Relaxed crystal structures

BaP2O3N2 (Pmn21), relaxed in r2SCAN:
{"group": "Pmn2_1", "cell": {"a": 7.41, "b": 6.64, "c": 4.786}, "sites": [["Ba", "2a", 0.5, 0.4031, 0.391], ["P", "4b", 0.2126, 0.1179, -0.0326], ["O", "2a", 0, 0.1805, 0.9479], ["O", "4b", 0.2988, 0.3147, 0.8737], ["N", "4b", 0.257, 0.0809, 0.2892]]}

CsP2O4N (Pmn21), relaxed in r2SCAN:
{"group": "Pmn2_1", "cell": {"a": 8.239, "b": 7.494, "c": 4.539}, "sites": [["Cs", "2a", 0.5, 0.3972, 0.402], ["P", "4b", 0.1796, 0.1009, -0.0483], ["N", "2a", 0, 0.0524, 0.8764], ["O", "4b", 0.2436, 0.283, 0.9006], ["O", "4b", 0.2122, 0.0478, 0.2906]]}

CsP2N3F2 (Pmn21), relaxed in r2SCAN:
{"group": "Pmn2_1", "cell": {"a": 7.824, "b": 7.18, "c": 4.895}, "sites": [["Cs", "2a", 0.5, 0.4087, 0.379], ["P", "4b", 0.1884, 0.0891, 0.9584], ["N", "2a", 0, 0.1556, 0.8961], ["F", "4b", 0.291, 0.2799, 0.8773], ["N", "4b", 0.2319, 0.069, 0.2734]]}

CsP2N3F2 (P31m), relaxed in r2SCAN:
{"group": "P31m", "cell": {"a": 5.062, "c": 5.72}, "sites": [["Cs", "1a", 0, 0, 0.582], ["P", "2b", "1/3", "2/3", 0.0654], ["F", "2b", "1/3", "2/3", 0.3501], ["N", "3c", 0.4086, 0, -0.005]]}

RbP2N3F2 (P31m), relaxed in r2SCAN:
{"group": "P31m", "cell": {"a": 5.027, "c": 5.251}, "sites": [["Rb", "1a", 0, 0, 0.579], ["P", "2b", "1/3", "2/3", 0.0719], ["F", "2b", "1/3", "2/3", 0.3822], ["N", "3c", 0.4006, 0, -0.0037]]}

CsP2O4N (Cm), relaxed in r2SCAN:
{"group": "Cm", "cell": {"a": 4.846, "b": 8.829, "c": 6.1, "beta": 89.08}, "sites": [["Cs", "2a", 0, 0, 0.59], ["P", "4b", 0.0036, 0.3422, 0.1148], ["O", "4b", 0.0035, 0.3318, 0.3553], ["N", "2a", 0.457, 0, -0.0041], ["O", "4b", 0.7848, 0.2265, 0.0058]]}
